Relaxed crystal structures

MgZr3O4N2 (P1), relaxed in r2SCAN:
{"group": "P1", "cell": {"a": 5.786, "b": 5.732, "c": 5.794, "alpha": 56.24, "beta": 55.52, "gamma": 56.66}, "sites": [["Mg", "1a", 0.363, 0.363, 0.363], ["Zr", "1a", 0.1621, 0.1463, 0.1507], ["Zr", "1a", 0.6365, 0.6554, 0.6492], ["Zr", "1a", 0.8698, 0.847, 0.8813], ["N", "1a", 0.5451, 0.9412, 0.2682], ["N", "1a", 0.248, 0.5552, 0.9682], ["O", "1a", 0.9372, 0.2538, 0.5726], ["O", "1a", 0.4484, 0.0515, 0.7651], ["O", "1a", 0.765, 0.4512, 0.059], ["O", "1a", 0.041, 0.7606, 0.4683]]}

MgZr2O5 (C2/m), relaxed in r2SCAN:
{"group": "I2/m", "cell": {"a": 7.353, "b": 4.142, "c": 6.598, "beta": 87.6}, "sites": [["Mg", "2a", 0, 0, 0], ["Zr", "4i", 0.7946, 0, 0.4456], ["O", "2b", 0, 0.5, 0], ["O", "4i", 0.2572, 0, 0.8912], ["O", "4i", 0.06, 0, 0.3102]]}

MgZr(BO3)2 (C2/c), relaxed in r2SCAN:
{"group": "C2/c", "cell": {"a": 8.776, "b": 8.222, "c": 5.145, "beta": 104.41}, "sites": [["Mg", "4e", 0, 0.9162, 0.25], ["Zr", "4e", 0, 0.3381, 0.25], ["B", "8f", 0.2864, 0.1305, 0.1966], ["O", "8f", 0.1239, 0.1168, 0.1426], ["O", "8f", 0.3647, 0.2474, 0.3682], ["O", "8f", 0.3652, 0.0491, 1.0299]]}

MgZr(BO3)2 (P312), relaxed in r2SCAN:
{"group": "P312", "cell": {"a": 4.731, "c": 5.203}, "sites": [["Mg", "1c", "1/3", "2/3", 0], ["Zr", "1f", "2/3", "1/3", 0.5], ["B", "2g", 0, 0, 0.2481], ["O", "6l", 0.2928, 0.0044, 0.251]]}
